Relaxed structures: Fd-3m Ge(110) on Pm-3m BaSnO3(100)

3 cells of Ge(110) on 4 of BaSnO3(100), with [001] along [011]; the film is strained by +3.1% and −2.8% in the plane and −0.4% along its normal. The learned potential PET-MAD placed the film on the substrate, for up to three pairs of terminations. DFT then relaxed up to 6 Å on each side of the interface, with the rest of the substrate held and the rest of the film rigid, and the same atoms of each slab alone.

The interface (Ba20Ge66H6O60Sn20), relaxed in r2SCAN+rVV10:
172
Lattice="4.1233 4.1233 0 -8.2465 8.2465 0 0 0 56" pbc="T T F"
O 2.059 2.06 6.91
O -2.065 6.183 6.91
O 2.059 6.183 6.91
O -2.065 10.307 6.91
Ba -4.122 4.122 7.034
Ba 0.001 4.122 7.034
Ba -8.245 8.245 7.034
Ba -4.122 8.245 7.034
Sn 2.06 2.059 8.948
Sn -2.063 6.183 8.948
Sn 2.061 6.183 8.948
Sn -2.063 10.306 8.948
O 0 2.06 8.97
O -2.061 4.122 8.97
O 2.062 4.122 8.97
O -4.123 6.183 8.97
O 0 6.183 8.97
O -6.184 8.245 8.97
O -2.061 8.245 8.97
O -4.123 10.306 8.97
O -2.063 2.062 11.019
O 2.061 2.062 11.019
Ba -0.003 4.12 11.048
Ba 4.121 4.12 11.048
O -6.186 6.185 11.019
O -2.063 6.185 11.019
Ba -4.126 8.244 11.048
Ba -0.002 8.244 11.048
Sn -2.062 2.062 13.082
O 0 2.062 13.082
Sn 2.062 2.062 13.082
O -2.062 4.123 13.082
O 2.062 4.123 13.082
Sn -6.185 6.185 13.082
O -4.123 6.185 13.082
Sn -2.062 6.185 13.082
O 0 6.185 13.082
O -6.185 8.246 13.082
O -2.062 8.246 13.082
O -4.123 10.308 13.082
Ba 0 0 15.144
O -2.062 2.062 15.144
O 2.062 2.062 15.144
Ba -4.123 4.123 15.144
Ba 0 4.123 15.144
O -6.185 6.185 15.144
O -2.062 6.185 15.144
Ba -4.123 8.246 15.144
Sn -2.062 2.062 17.206
O 0 2.062 17.206
Sn 2.062 2.062 17.206
O -2.062 4.123 17.206
O 2.062 4.123 17.206
Sn -6.185 6.185 17.206
O -4.123 6.185 17.206
Sn -2.062 6.185 17.206
O 0 6.185 17.206
O -6.185 8.246 17.206
O -2.062 8.246 17.206
O -4.123 10.308 17.206
Ba 0 0 19.267
O -2.062 2.062 19.267
O 2.062 2.062 19.267
Ba -4.123 4.123 19.267
Ba 0 4.123 19.267
O -6.185 6.185 19.267
O -2.062 6.185 19.267
Ba -4.123 8.246 19.267
Sn 2.062 2.062 21.328
O 2.082 4.117 21.34
Sn -6.173 6.197 21.339
O -4.116 6.165 21.339
Sn -2.062 6.186 21.328
O -0.007 6.206 21.34
Sn 2.049 6.173 21.339
O -6.205 8.255 21.339
O -0.013 2.078 21.381
O -2.046 4.111 21.381
O -2.077 8.26 21.38
O -4.111 10.293 21.38
Ba 0 0.001 23.345
Ba -4.123 4.125 23.345
Ba -0.016 4.108 23.305
Ba -4.107 8.264 23.305
O 2.061 2.062 23.41
O -2.062 6.186 23.41
O 1.896 6.02 23.518
O -6.02 6.35 23.511
O 0.097 2.07 25.125
O -2.055 4.222 25.125
O -2.068 8.151 25.125
O -4.22 10.304 25.125
Sn 2.062 2.065 25.495
Sn -2.06 6.187 25.495
Sn -1.863 2.262 25.558
Sn -2.259 10.113 25.555
O 2.138 3.873 26.415
O -3.865 6.114 26.419
O -0.253 6.264 26.416
O -6.257 8.507 26.419
Ge 2.905 4.26 28.043
Ge -4.261 5.346 28.042
Ge 0.134 7.031 28.043
Ge -7.026 8.112 28.043
Ge -1.631 2.495 28.175
Ge -2.497 9.875 28.171
Ge 1.906 3.25 30.022
Ge -0.489 3.639 29.994
Ge -0.878 6.034 30.022
Ge -3.251 6.341 30.024
Ge -3.638 8.737 29.995
Ge -6.034 9.123 30.024
Ge -1.527 2.601 31.974
Ge 2.919 4.312 31.985
Ge -4.312 5.327 31.986
Ge 0.183 7.048 31.985
Ge -7.048 8.063 31.986
Ge -2.601 9.774 31.974
Ge 1.894 3.274 33.974
Ge -0.524 3.604 33.974
Ge -0.855 6.023 33.974
Ge -3.273 6.353 33.974
Ge -3.604 8.772 33.974
Ge -6.021 9.102 33.974
Ge -1.542 2.587 35.967
Ge 2.912 4.292 35.967
Ge -4.291 5.336 35.967
Ge 0.164 7.04 35.967
Ge -7.04 8.085 35.967
Ge -2.585 9.789 35.967
Ge 1.894 3.274 37.96
Ge -0.524 3.604 37.959
Ge -0.855 6.023 37.96
Ge -3.273 6.353 37.959
Ge -3.604 8.772 37.96
Ge -6.021 9.102 37.959
Ge -1.542 2.587 39.953
Ge 2.912 4.292 39.952
Ge -4.291 5.336 39.953
Ge 0.164 7.04 39.952
Ge -7.04 8.085 39.953
Ge -2.585 9.789 39.952
Ge 1.894 3.274 41.946
Ge -0.524 3.604 41.945
Ge -0.855 6.023 41.946
Ge -3.273 6.353 41.945
Ge -3.604 8.772 41.946
Ge -6.021 9.102 41.945
Ge -1.537 2.584 43.937
Ge 2.916 4.288 43.937
Ge -4.286 5.333 43.937
Ge 0.167 7.037 43.937
Ge -7.035 8.082 43.937
Ge -2.582 9.786 43.937
Ge 1.897 3.266 45.925
Ge -0.517 3.6 45.929
Ge -0.851 6.015 45.925
Ge -3.266 6.348 45.929
Ge -3.6 8.764 45.925
Ge -6.014 9.097 45.929
Ge -1.553 2.562 47.875
Ge 2.936 4.301 47.871
Ge -4.302 5.311 47.875
Ge 0.187 7.05 47.871
Ge -7.051 8.06 47.875
Ge -2.562 9.799 47.871
H -0.943 3.174 49.15
H 2.323 3.688 49.144
H -3.692 5.923 49.15
H -0.426 6.436 49.144
H -6.44 8.672 49.15
H -3.175 9.185 49.144

The strained slab of Fd-3m Ge(110) alone (Ge66H6), relaxed in r2SCAN+rVV10:
72
Lattice="4.1233 4.1233 0 -8.2465 8.2465 0 0 0 34.56" pbc="T T F"
Ge 2.756 4.151 6.598
Ge 0.007 6.899 6.598
Ge -2.742 9.648 6.598
Ge -1.853 2.291 7.368
Ge -4.602 5.039 7.368
Ge -7.351 7.788 7.368
Ge 1.904 3.301 8.822
Ge -0.845 6.049 8.822
Ge -3.593 8.798 8.822
Ge -0.51 3.635 8.861
Ge -3.259 6.384 8.861
Ge -6.008 9.133 8.861
Ge 2.894 4.291 10.845
Ge 0.145 7.04 10.845
Ge -2.604 9.789 10.845
Ge -1.559 2.587 10.861
Ge -4.308 5.336 10.861
Ge -7.057 8.085 10.861
Ge 1.886 3.285 12.85
Ge -0.532 3.615 12.85
Ge -0.863 6.034 12.85
Ge -3.28 6.364 12.85
Ge -3.612 8.783 12.85
Ge -6.029 9.113 12.85
Ge -1.55 2.598 14.843
Ge 2.904 4.303 14.843
Ge -4.299 5.347 14.843
Ge 0.156 7.052 14.843
Ge -7.048 8.096 14.843
Ge -2.593 9.8 14.843
Ge 1.886 3.285 16.836
Ge -0.532 3.615 16.836
Ge -0.863 6.034 16.836
Ge -3.28 6.364 16.836
Ge -3.612 8.783 16.836
Ge -6.029 9.113 16.836
Ge -1.55 2.598 18.829
Ge 2.904 4.303 18.829
Ge -4.299 5.347 18.829
Ge 0.156 7.052 18.829
Ge -7.048 8.096 18.829
Ge -2.593 9.8 18.829
Ge 1.886 3.285 20.822
Ge -0.532 3.615 20.822
Ge -0.863 6.034 20.822
Ge -3.28 6.364 20.822
Ge -3.612 8.783 20.822
Ge -6.029 9.113 20.822
Ge -1.545 2.595 22.813
Ge 2.908 4.299 22.813
Ge -4.294 5.344 22.813
Ge 0.159 7.048 22.813
Ge -7.043 8.093 22.813
Ge -2.59 9.797 22.813
Ge 1.889 3.277 24.802
Ge -0.525 3.611 24.805
Ge -0.859 6.026 24.802
Ge -3.274 6.36 24.805
Ge -3.608 8.775 24.802
Ge -6.023 9.108 24.805
Ge 2.928 4.312 26.747
Ge 0.179 7.061 26.747
Ge -2.57 9.81 26.747
Ge -1.561 2.574 26.751
Ge -4.31 5.322 26.751
Ge -7.059 8.071 26.751
H -0.951 3.186 28.026
H 2.314 3.699 28.02
H -3.699 5.934 28.026
H -0.434 6.448 28.02
H -6.448 8.683 28.026
H -3.183 9.197 28.02

The interface (Ba20Ge66H6O60Sn20), relaxed in r2SCAN+rVV10:
172
Lattice="4.1233 4.1233 0 -8.2465 8.2465 0 0 0 56" pbc="T T F"
O -0.001 2.059 6.664
Sn 2.06 2.06 6.682
O -2.059 4.122 6.664
O 2.064 4.122 6.664
O -4.124 6.182 6.664
Sn -2.063 6.184 6.682
O -0.001 6.182 6.664
Sn 2.06 6.184 6.682
O -6.182 8.245 6.664
O -2.059 8.245 6.664
O -4.124 10.306 6.664
Sn -2.063 10.307 6.682
O 2.062 2.061 8.709
Ba -0.002 4.12 8.655
O -2.062 6.184 8.709
O 2.062 6.184 8.709
Ba -4.125 8.243 8.655
Ba -0.002 8.243 8.655
O -2.062 10.307 8.709
Ba -4.125 12.366 8.655
O 0.001 2.061 10.765
O -2.059 4.122 10.765
O 2.064 4.122 10.765
O -4.122 6.184 10.765
Sn -2.061 6.183 10.77
O 0.001 6.184 10.765
Sn 2.062 6.183 10.77
O -6.183 8.245 10.765
O -2.059 8.245 10.765
Sn -6.184 10.306 10.77
O -4.123 10.308 10.765
Sn -2.061 10.306 10.77
Ba 0 0 12.825
O -2.062 2.062 12.825
O 2.062 2.062 12.825
Ba -4.123 4.123 12.825
Ba 0 4.123 12.825
O -6.185 6.185 12.825
O -2.062 6.185 12.825
Ba -4.123 8.246 12.825
Sn -2.062 2.062 14.887
O 0 2.062 14.887
Sn 2.062 2.062 14.887
O -2.062 4.123 14.887
O 2.062 4.123 14.887
Sn -6.185 6.185 14.887
O -4.123 6.185 14.887
Sn -2.062 6.185 14.887
O 0 6.185 14.887
O -6.185 8.246 14.887
O -2.062 8.246 14.887
O -4.123 10.308 14.887
Ba 0 0 16.948
O -2.062 2.062 16.948
O 2.062 2.062 16.948
Ba -4.123 4.123 16.948
Ba 0 4.123 16.948
O -6.185 6.185 16.948
O -2.062 6.185 16.948
Ba -4.123 8.246 16.948
Sn -2.062 2.062 19.01
O 0 2.062 19.01
Sn 2.062 2.062 19.01
O -2.062 4.123 19.01
O 2.062 4.123 19.01
Sn -6.185 6.185 19.01
O -4.123 6.185 19.01
Sn -2.062 6.185 19.01
O 0 6.185 19.01
O -6.185 8.246 19.01
O -2.062 8.246 19.01
O -4.123 10.308 19.01
Ba 0 4.124 21.048
Ba -4.124 8.246 21.048
O -2.076 2.083 21.098
Ba -4.12 4.126 21.052
Ba 4.12 4.12 21.052
O -2.038 6.169 21.055
O -6.17 10.284 21.055
O -2.083 10.323 21.098
O 0.019 2.066 23.119
Sn 2.048 2.054 23.104
O 2.055 4.089 23.092
O -4.089 6.191 23.093
Sn -2.054 6.198 23.104
O -2.067 8.227 23.118
Sn -2.057 2.059 23.161
O -2.046 4.156 23.195
O -0.024 6.211 23.18
O -6.211 8.27 23.18
O -4.156 10.293 23.194
Sn -2.059 10.304 23.161
Ba 0.031 4.134 25.115
Ba 4.053 4.079 25.145
Ba -4.08 4.193 25.146
O 2.085 6.089 25.145
O -6.091 6.161 25.144
Ba -4.133 8.216 25.114
O 1.998 2.157 25.296
O -2.157 6.248 25.296
Ge -1.736 6.355 27.171
Ge -6.355 9.982 27.171
Ge -1.854 3.972 27.937
Ge -3.972 10.099 27.937
Ge 0.507 3.325 28.58
Ge -3.328 7.737 28.58
Ge -3.032 3.597 30.023
Ge -3.6 11.276 30.023
Ge -0.085 1.325 30.087
Ge 1.548 5.26 30.086
Ge -5.262 6.696 30.086
Ge -1.328 8.329 30.087
Ge -1.888 4.776 32.034
Ge -4.779 10.132 32.034
Ge 0.986 2.104 32.155
Ge 0.563 4.482 32.174
Ge -2.107 7.257 32.155
Ge -4.484 7.681 32.173
Ge -0.058 1.099 34.118
Ge -2.807 3.848 34.118
Ge 1.648 5.553 34.118
Ge -5.556 6.597 34.118
Ge -1.101 8.302 34.118
Ge -3.85 11.05 34.118
Ge 0.961 2.117 36.111
Ge 0.629 4.535 36.111
Ge -1.788 4.865 36.111
Ge -2.12 7.284 36.111
Ge -4.537 7.614 36.111
Ge -4.869 10.033 36.111
Ge -0.058 1.099 38.104
Ge -2.807 3.848 38.104
Ge 1.648 5.553 38.104
Ge -5.556 6.597 38.104
Ge -1.101 8.302 38.104
Ge -3.85 11.05 38.104
Ge 0.961 2.117 40.097
Ge 0.629 4.535 40.097
Ge -1.788 4.865 40.097
Ge -2.12 7.284 40.097
Ge -4.537 7.614 40.097
Ge -4.869 10.033 40.097
Ge -0.058 1.099 42.09
Ge -2.807 3.848 42.09
Ge 1.648 5.553 42.09
Ge -5.556 6.597 42.09
Ge -1.101 8.302 42.09
Ge -3.85 11.05 42.09
Ge 0.964 2.113 44.081
Ge 0.634 4.532 44.082
Ge -1.785 4.862 44.081
Ge -2.114 7.281 44.082
Ge -4.534 7.611 44.081
Ge -4.863 10.03 44.082
Ge -0.054 1.091 46.07
Ge -2.803 3.84 46.07
Ge 1.654 5.548 46.073
Ge -5.552 6.589 46.07
Ge -1.094 8.297 46.073
Ge -3.843 11.046 46.073
Ge 0.984 2.126 48.016
Ge 0.618 4.511 48.019
Ge -1.765 4.875 48.016
Ge -2.13 7.26 48.019
Ge -4.514 7.624 48.016
Ge -4.879 10.009 48.019
H 0.371 1.513 49.288
H -2.378 4.262 49.288
H 1.229 5.123 49.294
H -5.127 7.01 49.288
H -1.52 7.872 49.294
H -4.269 10.62 49.294
